Relaxed structures from a DFT study of Mn at the coincidence interface of Mo(110) with β-Si3N4(0001)

They can include metastable forms and reference structures, such as a clean host or a free molecule. Learned potentials proposed many of the starting structures, and made any amorphous part.

A periodic cell (MnMo89N64Si48, net moment 2.3 μB), relaxed in r2SCAN with the first 43 atoms held:
202
Lattice="0 7.7175 0 -13.6428 0 0 -1.589 -1.1952 25.0863" pbc="T T T"
Mo -8.42 0.877 0.298
Mo -11.044 1.123 0.42
Mo -5.679 1.087 0.377
Mo -12.134 3.573 0.398
Mo -6.43 3.648 0.365
Mo -1.152 3.65 0.389
Mo -9.145 3.692 0.401
Mo -12.894 6.326 0.419
Mo -1.97 6.362 0.403
Mo -0.095 1.065 0.539
Mo -3.803 3.901 0.468
Mo -4.747 6.328 0.488
Mo -2.956 1.171 0.599
Mo -10.226 6.048 0.669
Mo -7.429 6.262 0.733
N -11.529 1.501 22.033
N -2.222 1.028 22.066
N -6.637 1.457 22.091
Si -14.833 2.458 22.116
N -9.056 4.964 22.099
N -4.761 5.199 22.065
N -13.46 5.405 22.12
Si -10.848 -0.092 22.189
Si -8.401 1.648 22.213
Si -4.013 3.615 22.18
N -2.261 3.849 22.215
Si -1.586 5.47 22.223
Si -7.99 6.339 22.232
N -9.079 0.025 22.329
N -4.514 -0.034 23.431
Si -12.052 2.371 23.426
N -13.751 2.521 23.428
Si -2.784 0.249 23.51
Si -5.623 1.343 23.496
Si -12.49 5.491 23.542
Si -5.175 6.053 23.508
N -11.491 -0.788 23.635
N -8.998 2.539 23.582
N -4.45 2.666 23.573
N -11.335 4.028 23.596
Si -9.538 4.213 23.588
N -6.906 6.341 23.62
N -2.11 6.243 23.74
Mo -10.15 2.357 2.58
Mo -7.407 2.403 2.605
Mo -0.166 4.976 2.603
Mo -11.979 7.517 2.646
Mo -6.498 -0.106 2.723
Mo -12.901 2.394 2.701
Mo -4.701 2.44 2.679
Mo -1.971 2.446 2.66
Mo -11.076 4.911 2.687
Mo -8.309 4.926 2.748
Mo -5.592 4.969 2.727
Mo -2.881 5.013 2.679
Mo -9.246 7.549 2.684
Mo -1.069 7.538 2.674
Mo -3.809 7.558 2.681
Mo -13.796 1.119 4.891
Mo -11.063 1.103 4.901
Mo -8.347 1.114 4.892
Mo -5.6 1.127 4.897
Mo -2.875 1.123 4.91
Mo -11.983 3.668 4.896
Mo -9.244 3.666 4.897
Mo -6.508 3.679 4.917
Mo -3.774 3.7 4.916
Mo -1.064 3.703 4.911
Mo -12.885 6.254 4.891
Mo -10.163 6.253 4.903
Mo -7.428 6.261 4.924
Mo -4.7 6.259 4.925
Mo -1.966 6.27 4.908
Mo -11.979 -0.172 7.123
Mo -9.236 -0.165 7.122
Mo -6.508 -0.161 7.144
Mo -3.777 -0.161 7.148
Mo -1.07 -0.159 7.142
Mo -12.887 2.407 7.128
Mo -10.151 2.398 7.115
Mo -7.406 2.412 7.131
Mo -4.68 2.416 7.131
Mo -1.965 2.41 7.136
Mo -13.796 4.976 7.148
Mo -11.069 4.969 7.126
Mo -8.334 4.973 7.131
Mo -5.591 4.991 7.151
Mo -2.877 4.99 7.16
Mo -11.068 1.135 9.33
Mo -8.312 1.131 9.338
Mo -9.236 3.687 9.337
Mo -6.49 3.691 9.335
Mo -12.875 6.264 9.337
Mo -5.6 1.081 9.364
Mo -2.912 1.119 9.397
Mo -13.816 1.167 9.359
Mo -11.947 3.668 9.385
Mo -3.757 3.718 9.379
Mo -1.069 3.712 9.387
Mo -10.153 6.232 9.359
Mo -7.41 6.255 9.357
Mo -4.715 6.253 9.418
Mo -1.982 6.284 9.414
Mo -9.172 -0.151 11.405
Mn -4.75 2.455 11.397
Mo -12.015 -0.133 11.471
Mo -7.405 2.432 11.507
Mo -13.594 4.974 11.5
Mo -1.052 -0.17 11.551
Mo -6.439 -0.05 11.643
Mo -10.181 2.35 11.594
Mo -12.897 2.364 11.584
Mo -8.294 4.842 11.559
Mo -10.963 5.038 11.604
Mo -2.883 5.003 11.647
Mo -5.658 5.067 11.629
Mo -3.765 -0.101 11.711
Mo -2.051 2.279 11.691
N -2.393 0.687 13.117
N -11.561 1.406 13.336
N -2.392 3.638 13.328
N -6.8 1.332 13.45
Si -4.142 3.489 13.464
N -9.166 4.977 13.515
N -4.695 5.153 13.5
Si -1.338 6.119 13.47
Si -10.905 -0.316 13.571
Si -8.538 1.592 13.581
Si -14.333 3.347 13.582
Si -8.036 6.322 13.576
N -9.176 -0.045 13.661
N -13.682 4.993 13.791
N -4.618 -0.004 14.717
Si -2.863 0.253 14.795
Si -5.717 1.382 14.834
Si -12.059 2.216 14.842
N -11.378 3.842 14.841
Si -9.629 4.066 14.901
Si -5.266 6.076 14.854
N -13.801 2.455 14.964
N -8.925 2.472 15.015
N -4.622 2.745 14.953
Si -12.452 5.205 15.011
N -7.025 6.254 14.983
N -2.048 6.438 14.992
N -11.464 6.648 15.023
N -2.341 1.08 16.276
N -11.604 1.394 16.329
N -6.64 1.418 16.345
Si -1.239 2.449 16.323
Si -4.054 3.655 16.338
N -2.286 3.874 16.268
N -4.787 5.263 16.335
Si -10.87 -0.203 16.422
N -9.111 -0.015 16.4
Si -8.396 1.601 16.418
N -9.128 4.894 16.374
N -13.444 5.292 16.445
Si -1.564 5.483 16.372
Si -8.052 6.287 16.407
N -4.575 0.006 17.733
Si -2.818 0.207 17.741
Si -5.622 1.425 17.77
Si -12.122 2.263 17.756
N -13.894 2.403 17.772
N -8.872 2.468 17.849
N -4.556 2.834 17.794
N -11.4 3.874 17.795
Si -9.633 4.061 17.818
Si -5.29 6.109 17.778
N -7.055 6.274 17.839
N -2.059 6.33 17.814
Si -12.444 5.295 17.859
N -11.378 6.701 17.87
N -2.293 1.027 19.198
N -11.61 1.437 19.207
N -6.603 1.46 19.227
Si -1.234 2.441 19.215
Si -4.038 3.665 19.244
N -2.278 3.863 19.233
N -4.801 5.257 19.221
Si -10.847 -0.154 19.291
N -9.087 0.021 19.319
Si -8.367 1.631 19.292
N -9.107 4.907 19.253
N -13.44 5.343 19.287
Si -1.57 5.478 19.275
Si -8.042 6.314 19.294
Si -2.802 0.19 20.647
Si -12.105 2.319 20.622
N -13.871 2.447 20.638
N -11.362 -0.964 20.747
N -4.564 0.001 20.675
Si -5.609 1.426 20.662
N -8.864 2.482 20.729
N -4.523 2.811 20.689
N -11.385 3.93 20.714
Si -9.608 4.087 20.705
Si -12.431 5.351 20.708
Si -5.281 6.102 20.667
N -7.04 6.308 20.729
N -2.077 6.303 20.73

A periodic cell (MnMo89N64Si48, net moment 2.6 μB), relaxed in r2SCAN with the first 43 atoms held:
202
Lattice="0 7.7175 0 -13.6428 0 0 -1.589 -1.1952 25.0863" pbc="T T T"
Mo -8.42 0.877 0.298
Mo -11.044 1.123 0.42
Mo -5.679 1.087 0.377
Mo -12.134 3.573 0.398
Mo -6.43 3.648 0.365
Mo -1.152 3.65 0.389
Mo -9.145 3.692 0.401
Mo -12.894 6.326 0.419
Mo -1.97 6.362 0.403
Mo -0.095 1.065 0.539
Mo -3.803 3.901 0.468
Mo -4.747 6.328 0.488
Mo -2.956 1.171 0.599
Mo -10.226 6.048 0.669
Mo -7.429 6.262 0.733
N -11.529 1.501 22.033
N -2.222 1.028 22.066
N -6.637 1.457 22.091
Si -14.833 2.458 22.116
N -9.056 4.964 22.099
N -4.761 5.199 22.065
N -13.46 5.405 22.12
Si -10.848 -0.092 22.189
Si -8.401 1.648 22.213
Si -4.013 3.615 22.18
N -2.261 3.849 22.215
Si -1.586 5.47 22.223
Si -7.99 6.339 22.232
N -9.079 0.025 22.329
N -4.514 -0.034 23.431
Si -12.052 2.371 23.426
N -13.751 2.521 23.428
Si -2.784 0.249 23.51
Si -5.623 1.343 23.496
Si -12.49 5.491 23.542
Si -5.175 6.053 23.508
N -11.491 -0.788 23.635
N -8.998 2.539 23.582
N -4.45 2.666 23.573
N -11.335 4.028 23.596
Si -9.538 4.213 23.588
N -6.906 6.341 23.62
N -2.11 6.243 23.74
Mo -10.154 2.352 2.578
Mo -7.408 2.395 2.603
Mo -0.169 4.969 2.605
Mo -11.982 7.511 2.646
Mo -6.5 -0.112 2.722
Mo -12.902 2.387 2.698
Mo -4.702 2.434 2.675
Mo -1.972 2.44 2.661
Mo -11.079 4.906 2.684
Mo -8.312 4.919 2.746
Mo -5.593 4.962 2.726
Mo -2.883 5.006 2.678
Mo -9.248 7.542 2.686
Mo -1.07 7.532 2.673
Mo -3.807 7.55 2.683
Mo -13.802 1.105 4.892
Mo -11.069 1.092 4.9
Mo -8.353 1.103 4.889
Mo -5.603 1.114 4.894
Mo -2.878 1.109 4.912
Mo -11.99 3.654 4.898
Mo -9.248 3.655 4.888
Mo -6.512 3.668 4.913
Mo -3.776 3.684 4.915
Mo -1.066 3.688 4.907
Mo -12.889 6.242 4.892
Mo -10.168 6.239 4.899
Mo -7.429 6.249 4.921
Mo -4.704 6.247 4.92
Mo -1.968 6.252 4.913
Mo -11.984 -0.194 7.12
Mo -9.243 -0.188 7.116
Mo -6.514 -0.183 7.144
Mo -3.776 -0.18 7.146
Mo -1.062 -0.174 7.138
Mo -12.892 2.39 7.131
Mo -10.163 2.377 7.11
Mo -7.418 2.393 7.12
Mo -4.685 2.397 7.128
Mo -1.965 2.394 7.15
Mo -11.072 4.943 7.12
Mo -13.801 4.956 7.149
Mo -8.351 4.957 7.124
Mo -5.589 4.967 7.147
Mo -2.873 4.977 7.16
Mo -5.62 1.04 9.321
Mo -11.059 1.122 9.324
Mo -8.33 1.108 9.327
Mo -9.243 3.667 9.337
Mo -6.527 3.685 9.299
Mo -12.883 6.224 9.308
Mo -13.789 1.127 9.393
Mo -2.887 1.08 9.375
Mo -11.954 3.647 9.384
Mo -3.776 3.684 9.392
Mo -1.069 3.683 9.403
Mo -10.169 6.218 9.357
Mo -7.422 6.223 9.357
Mo -4.723 6.236 9.43
Mo -1.991 6.254 9.429
Mn -12.035 -0.244 11.38
Mo -9.203 -0.17 11.4
Mo -4.749 2.405 11.37
Mo -1.058 -0.18 11.534
Mo -7.407 2.404 11.496
Mo -13.554 4.974 11.517
Mo -6.494 -0.099 11.63
Mo -10.226 2.31 11.576
Mo -12.899 2.352 11.607
Mo -8.317 4.823 11.56
Mo -10.948 4.995 11.611
Mo -5.663 5.025 11.644
Mo -2.051 2.267 11.728
Mo -2.875 4.99 11.659
Mo -3.802 -0.077 11.76
N -2.352 0.667 13.136
N -11.542 1.512 13.382
N -2.365 3.637 13.359
Si -10.977 -0.193 13.494
N -6.809 1.318 13.453
Si -4.114 3.511 13.498
N -9.157 4.985 13.509
N -4.67 5.181 13.497
Si -1.376 6.095 13.459
N -9.217 -0.026 13.643
Si -8.545 1.6 13.581
Si -14.307 3.357 13.602
Si -8.057 6.351 13.572
N -13.677 5.012 13.786
N -4.607 0.016 14.706
Si -2.846 0.256 14.805
Si -5.713 1.398 14.831
Si -12.036 2.281 14.878
N -11.371 3.906 14.864
Si -9.623 4.094 14.904
Si -5.266 6.098 14.851
N -13.783 2.487 14.993
N -8.924 2.495 15.011
N -4.625 2.768 14.973
Si -12.452 5.263 15.002
N -7.028 6.275 14.975
N -2.048 6.437 14.996
N -11.499 6.723 14.964
N -2.33 1.089 16.281
N -11.586 1.432 16.344
N -6.638 1.431 16.343
Si -1.233 2.466 16.336
N -2.285 3.887 16.285
N -4.789 5.282 16.335
Si -10.874 -0.174 16.389
N -9.11 0.004 16.385
Si -8.395 1.619 16.413
Si -4.055 3.675 16.353
N -9.123 4.915 16.376
N -13.441 5.321 16.442
Si -1.56 5.495 16.378
Si -8.049 6.309 16.405
N -4.573 0.02 17.733
Si -2.815 0.218 17.745
Si -5.622 1.438 17.769
Si -12.117 2.282 17.77
N -13.89 2.418 17.784
N -8.868 2.484 17.847
N -4.557 2.847 17.802
N -11.397 3.893 17.804
Si -9.631 4.077 17.817
Si -5.29 6.124 17.78
N -7.054 6.292 17.838
N -2.059 6.34 17.82
N -11.375 6.722 17.846
Si -12.44 5.315 17.854
N -2.292 1.036 19.203
N -11.607 1.447 19.212
N -6.602 1.468 19.227
Si -1.233 2.45 19.222
N -2.277 3.872 19.24
N -4.801 5.267 19.221
Si -10.845 -0.145 19.279
N -9.086 0.03 19.313
Si -8.366 1.64 19.288
Si -4.037 3.675 19.25
N -9.105 4.917 19.255
N -13.437 5.355 19.283
Si -1.568 5.486 19.276
Si -8.041 6.324 19.293
Si -2.802 0.193 20.648
Si -12.104 2.324 20.627
N -13.869 2.452 20.642
N -11.36 -0.959 20.739
N -4.564 0.005 20.676
Si -5.609 1.43 20.661
N -8.863 2.486 20.729
N -4.524 2.816 20.69
N -11.385 3.935 20.717
Si -9.607 4.091 20.704
Si -12.429 5.357 20.706
Si -5.282 6.106 20.669
N -7.04 6.314 20.729
N -2.077 6.307 20.733

A periodic cell (MnMo89N64Si48, net moment 3 μB), relaxed in r2SCAN with the first 43 atoms held:
202
Lattice="0 7.7175 0 -13.6428 0 0 -1.589 -1.1952 25.0863" pbc="T T T"
Mo -8.42 0.877 0.298
Mo -11.044 1.123 0.42
Mo -5.679 1.087 0.377
Mo -12.134 3.573 0.398
Mo -6.43 3.648 0.365
Mo -1.152 3.65 0.389
Mo -9.145 3.692 0.401
Mo -12.894 6.326 0.419
Mo -1.97 6.362 0.403
Mo -0.095 1.065 0.539
Mo -3.803 3.901 0.468
Mo -4.747 6.328 0.488
Mo -2.956 1.171 0.599
Mo -10.226 6.048 0.669
Mo -7.429 6.262 0.733
N -11.529 1.501 22.033
N -2.222 1.028 22.066
N -6.637 1.457 22.091
Si -14.833 2.458 22.116
N -9.056 4.964 22.099
N -4.761 5.199 22.065
N -13.46 5.405 22.12
Si -10.848 -0.092 22.189
Si -8.401 1.648 22.213
Si -4.013 3.615 22.18
N -2.261 3.849 22.215
Si -1.586 5.47 22.223
Si -7.99 6.339 22.232
N -9.079 0.025 22.329
N -4.514 -0.034 23.431
Si -12.052 2.371 23.426
N -13.751 2.521 23.428
Si -2.784 0.249 23.51
Si -5.623 1.343 23.496
Si -12.49 5.491 23.542
Si -5.175 6.053 23.508
N -11.491 -0.788 23.635
N -8.998 2.539 23.582
N -4.45 2.666 23.573
N -11.335 4.028 23.596
Si -9.538 4.213 23.588
N -6.906 6.341 23.62
N -2.11 6.243 23.74
Mo -10.154 2.353 2.579
Mo -7.411 2.399 2.608
Mo -0.169 4.974 2.602
Mo -11.982 7.513 2.647
Mo -6.501 -0.108 2.722
Mo -12.902 2.39 2.701
Mo -4.702 2.437 2.673
Mo -1.972 2.443 2.659
Mo -11.078 4.907 2.688
Mo -8.314 4.924 2.747
Mo -5.596 4.966 2.727
Mo -2.883 5.009 2.678
Mo -9.249 7.546 2.686
Mo -1.069 7.535 2.675
Mo -3.81 7.554 2.684
Mo -13.802 1.112 4.892
Mo -11.068 1.098 4.902
Mo -8.354 1.106 4.892
Mo -5.608 1.119 4.898
Mo -2.879 1.117 4.91
Mo -11.99 3.662 4.894
Mo -9.251 3.663 4.901
Mo -6.513 3.675 4.911
Mo -3.779 3.691 4.911
Mo -1.063 3.696 4.909
Mo -12.886 6.248 4.896
Mo -10.169 6.248 4.908
Mo -7.434 6.255 4.923
Mo -4.706 6.254 4.917
Mo -1.968 6.26 4.911
Mo -11.986 -0.175 7.128
Mo -9.245 -0.176 7.128
Mo -6.517 -0.18 7.147
Mo -3.779 -0.172 7.141
Mo -1.065 -0.169 7.136
Mo -12.882 2.398 7.14
Mo -10.162 2.393 7.115
Mo -7.424 2.399 7.124
Mo -4.692 2.404 7.125
Mo -1.975 2.409 7.137
Mo -11.075 4.963 7.131
Mo -8.345 4.964 7.124
Mo -5.602 4.977 7.15
Mo -13.798 4.968 7.152
Mo -2.876 4.985 7.154
Mo -8.327 1.122 9.34
Mo -5.625 1.053 9.314
Mo -9.245 3.675 9.334
Mo -6.526 3.693 9.297
Mo -12.877 6.256 9.334
Mo -11.044 1.105 9.368
Mo -2.896 1.09 9.367
Mo -13.829 1.168 9.365
Mo -11.953 3.659 9.383
Mo -3.783 3.702 9.383
Mo -1.076 3.701 9.392
Mo -10.162 6.217 9.377
Mo -4.719 6.236 9.423
Mo -7.438 6.251 9.397
Mo -1.993 6.273 9.42
Mo -4.754 2.429 11.362
Mn -9.217 -0.155 11.489
Mo -12.054 -0.114 11.479
Mo -7.408 2.4 11.489
Mo -8.296 4.82 11.548
Mo -13.594 4.975 11.498
Mo -1.04 -0.169 11.553
Mo -6.451 -0.104 11.622
Mo -12.894 2.378 11.583
Mo -10.197 2.378 11.598
Mo -10.963 5.03 11.605
Mo -3.812 -0.055 11.738
Mo -2.074 2.282 11.715
Mo -5.665 5.026 11.653
Mo -2.867 5.004 11.66
N -2.363 0.677 13.127
N -11.554 1.394 13.325
N -6.81 1.324 13.444
N -2.37 3.645 13.358
Si -4.115 3.511 13.498
N -9.152 4.999 13.503
N -4.669 5.18 13.502
Si -1.359 6.098 13.464
Si -10.897 -0.335 13.561
N -9.166 -0.044 13.594
Si -8.546 1.607 13.575
Si -14.314 3.353 13.589
Si -7.996 6.332 13.555
N -13.672 5.002 13.787
N -4.606 0.014 14.715
Si -2.847 0.256 14.798
Si -5.713 1.395 14.826
Si -12.046 2.214 14.836
N -11.369 3.845 14.828
Si -9.621 4.081 14.89
Si -5.251 6.094 14.86
N -13.787 2.459 14.969
N -8.924 2.481 15.012
N -4.624 2.764 14.972
Si -12.446 5.209 15.008
N -7.012 6.258 14.984
N -2.043 6.438 14.995
N -11.449 6.647 15.022
N -2.331 1.084 16.278
N -11.595 1.396 16.326
N -6.634 1.425 16.341
Si -1.23 2.453 16.325
N -2.279 3.877 16.278
N -4.775 5.276 16.34
Si -10.861 -0.2 16.418
N -9.102 -0.01 16.38
Si -8.389 1.608 16.413
Si -4.049 3.666 16.352
N -9.121 4.899 16.368
N -13.437 5.296 16.443
Si -1.557 5.487 16.375
Si -8.043 6.291 16.401
N -4.57 0.013 17.734
Si -2.812 0.212 17.741
Si -5.619 1.432 17.768
Si -12.115 2.266 17.755
N -13.887 2.407 17.774
N -8.868 2.471 17.845
N -4.554 2.841 17.802
N -11.393 3.877 17.789
Si -9.627 4.064 17.812
Si -5.285 6.117 17.782
N -7.052 6.279 17.837
N -2.053 6.334 17.816
Si -12.437 5.298 17.858
N -11.37 6.705 17.867
N -2.29 1.031 19.199
N -11.606 1.44 19.206
N -6.6 1.463 19.226
Si -1.23 2.445 19.216
Si -4.035 3.67 19.25
N -2.274 3.867 19.236
N -9.104 4.908 19.25
N -4.798 5.263 19.223
Si -10.844 -0.151 19.29
N -9.084 0.023 19.314
Si -8.364 1.633 19.289
N -13.435 5.345 19.285
Si -1.566 5.481 19.275
Si -8.039 6.316 19.292
Si -2.801 0.191 20.647
Si -12.103 2.32 20.622
N -13.868 2.448 20.639
N -11.36 -0.963 20.745
N -4.563 0.003 20.675
Si -5.608 1.427 20.662
N -8.863 2.482 20.727
N -4.523 2.813 20.69
N -11.383 3.932 20.712
Si -9.606 4.088 20.703
Si -12.429 5.352 20.708
Si -5.281 6.104 20.669
N -7.039 6.31 20.729
N -2.075 6.305 20.73

A periodic cell (MnMo89N64Si48, net moment 2.2 μB), relaxed in r2SCAN with the first 43 atoms held:
202
Lattice="0 7.7175 0 -13.6428 0 0 -1.589 -1.1952 25.0863" pbc="T T T"
Mo -8.42 0.877 0.298
Mo -11.044 1.123 0.42
Mo -5.679 1.087 0.377
Mo -12.134 3.573 0.398
Mo -6.43 3.648 0.365
Mo -1.152 3.65 0.389
Mo -9.145 3.692 0.401
Mo -12.894 6.326 0.419
Mo -1.97 6.362 0.403
Mo -0.095 1.065 0.539
Mo -3.803 3.901 0.468
Mo -4.747 6.328 0.488
Mo -2.956 1.171 0.599
Mo -10.226 6.048 0.669
Mo -7.429 6.262 0.733
N -11.529 1.501 22.033
N -2.222 1.028 22.066
N -6.637 1.457 22.091
Si -14.833 2.458 22.116
N -9.056 4.964 22.099
N -4.761 5.199 22.065
N -13.46 5.405 22.12
Si -10.848 -0.092 22.189
Si -8.401 1.648 22.213
Si -4.013 3.615 22.18
N -2.261 3.849 22.215
Si -1.586 5.47 22.223
Si -7.99 6.339 22.232
N -9.079 0.025 22.329
N -4.514 -0.034 23.431
Si -12.052 2.371 23.426
N -13.751 2.521 23.428
Si -2.784 0.249 23.51
Si -5.623 1.343 23.496
Si -12.49 5.491 23.542
Si -5.175 6.053 23.508
N -11.491 -0.788 23.635
N -8.998 2.539 23.582
N -4.45 2.666 23.573
N -11.335 4.028 23.596
Si -9.538 4.213 23.588
N -6.906 6.341 23.62
N -2.11 6.243 23.74
Mo -10.155 2.352 2.578
Mo -7.411 2.397 2.604
Mo -0.172 4.971 2.605
Mo -11.985 7.511 2.645
Mo -6.501 -0.112 2.723
Mo -12.906 2.388 2.703
Mo -4.704 2.435 2.678
Mo -1.973 2.441 2.658
Mo -11.082 4.905 2.686
Mo -8.314 4.92 2.747
Mo -5.597 4.963 2.724
Mo -2.884 5.007 2.679
Mo -9.251 7.543 2.686
Mo -1.073 7.533 2.674
Mo -3.811 7.552 2.682
Mo -13.809 1.108 4.893
Mo -11.076 1.094 4.902
Mo -8.357 1.102 4.888
Mo -5.609 1.112 4.892
Mo -2.882 1.111 4.912
Mo -11.992 3.657 4.893
Mo -9.256 3.656 4.892
Mo -6.516 3.667 4.914
Mo -3.782 3.682 4.91
Mo -1.072 3.693 4.915
Mo -12.894 6.244 4.891
Mo -10.175 6.243 4.902
Mo -7.436 6.247 4.921
Mo -4.706 6.247 4.92
Mo -1.974 6.255 4.914
Mo -11.996 -0.186 7.123
Mo -9.254 -0.183 7.117
Mo -6.517 -0.183 7.145
Mo -3.782 -0.173 7.143
Mo -1.072 -0.182 7.137
Mo -12.905 2.39 7.131
Mo -10.169 2.383 7.114
Mo -7.423 2.397 7.119
Mo -4.686 2.398 7.134
Mo -1.979 2.4 7.146
Mo -13.802 4.955 7.148
Mo -11.09 4.953 7.131
Mo -8.353 4.958 7.117
Mo -5.593 4.969 7.144
Mo -2.88 4.982 7.167
Mo -5.627 1.044 9.318
Mo -11.085 1.118 9.326
Mo -8.334 1.106 9.325
Mo -9.252 3.666 9.336
Mo -6.536 3.686 9.3
Mo -10.167 6.212 9.348
Mo -7.426 6.225 9.349
Mo -13.836 1.149 9.38
Mo -2.88 1.064 9.391
Mo -11.966 3.651 9.391
Mo -3.793 3.676 9.395
Mo -1.081 3.683 9.396
Mo -4.72 6.232 9.435
Mo -12.907 6.263 9.353
Mo -1.999 6.251 9.406
Mo -11.987 -0.173 11.436
Mo -9.197 -0.164 11.407
Mo -4.76 2.409 11.377
Mo -7.408 2.405 11.487
Mo -13.602 4.975 11.492
Mo -6.497 -0.103 11.627
Mn -1.074 -0.141 11.612
Mo -12.92 2.318 11.595
Mo -10.215 2.331 11.591
Mo -8.328 4.839 11.555
Mo -10.992 5.003 11.595
Mo -5.666 5.032 11.646
Mo -2.08 2.261 11.725
Mo -2.848 5.02 11.654
Mo -3.783 -0.068 11.756
N -2.331 0.655 13.12
N -2.37 3.641 13.346
N -6.792 1.328 13.449
N -11.564 1.416 13.351
Si -1.356 6.129 13.426
Si -4.114 3.528 13.497
N -9.121 4.978 13.523
N -4.667 5.195 13.497
Si -10.909 -0.292 13.564
Si -8.531 1.597 13.578
Si -14.311 3.373 13.585
Si -8.013 6.338 13.573
N -9.175 -0.04 13.658
N -13.669 5.027 13.778
N -4.591 0.023 14.708
Si -2.831 0.257 14.799
Si -5.702 1.404 14.83
N -11.364 3.862 14.834
Si -12.044 2.235 14.851
Si -9.611 4.077 14.901
Si -5.249 6.105 14.858
N -13.784 2.486 14.972
N -8.918 2.478 15.013
N -4.62 2.778 14.971
Si -12.442 5.226 15.004
N -7.006 6.273 14.987
N -2.017 6.448 14.979
N -11.456 6.665 15.019
N -2.323 1.092 16.276
N -11.592 1.407 16.334
N -6.628 1.43 16.342
Si -1.226 2.467 16.326
N -2.277 3.889 16.275
N -4.77 5.287 16.339
Si -10.859 -0.191 16.419
N -9.099 -0.006 16.399
Si -8.385 1.609 16.416
Si -4.045 3.677 16.352
N -9.114 4.902 16.375
N -13.431 5.302 16.44
Si -1.548 5.496 16.365
Si -8.039 6.297 16.407
N -4.565 0.02 17.734
Si -2.807 0.218 17.74
Si -5.615 1.438 17.769
Si -12.113 2.272 17.761
N -13.885 2.415 17.776
N -8.864 2.474 17.848
N -4.551 2.848 17.8
N -11.39 3.882 17.794
Si -9.623 4.068 17.816
Si -5.281 6.124 17.783
N -7.046 6.284 17.842
N -2.047 6.341 17.809
Si -12.434 5.303 17.857
N -11.369 6.71 17.867
N -2.287 1.035 19.2
N -11.604 1.443 19.209
N -6.598 1.466 19.226
Si -1.229 2.449 19.217
Si -4.032 3.675 19.25
N -2.272 3.871 19.235
N -4.794 5.267 19.223
Si -10.842 -0.149 19.291
N -9.082 0.026 19.319
Si -8.362 1.635 19.291
N -9.101 4.911 19.253
N -13.433 5.348 19.283
Si -1.564 5.485 19.271
Si -8.036 6.319 19.294
Si -2.799 0.192 20.646
Si -12.102 2.322 20.624
N -13.868 2.45 20.64
N -11.36 -0.962 20.745
N -4.561 0.005 20.675
Si -5.607 1.429 20.662
N -8.862 2.484 20.728
N -4.522 2.815 20.689
N -11.383 3.933 20.714
Si -9.605 4.089 20.704
Si -12.429 5.354 20.707
Si -5.279 6.106 20.67
N -7.037 6.312 20.731
N -2.073 6.307 20.729
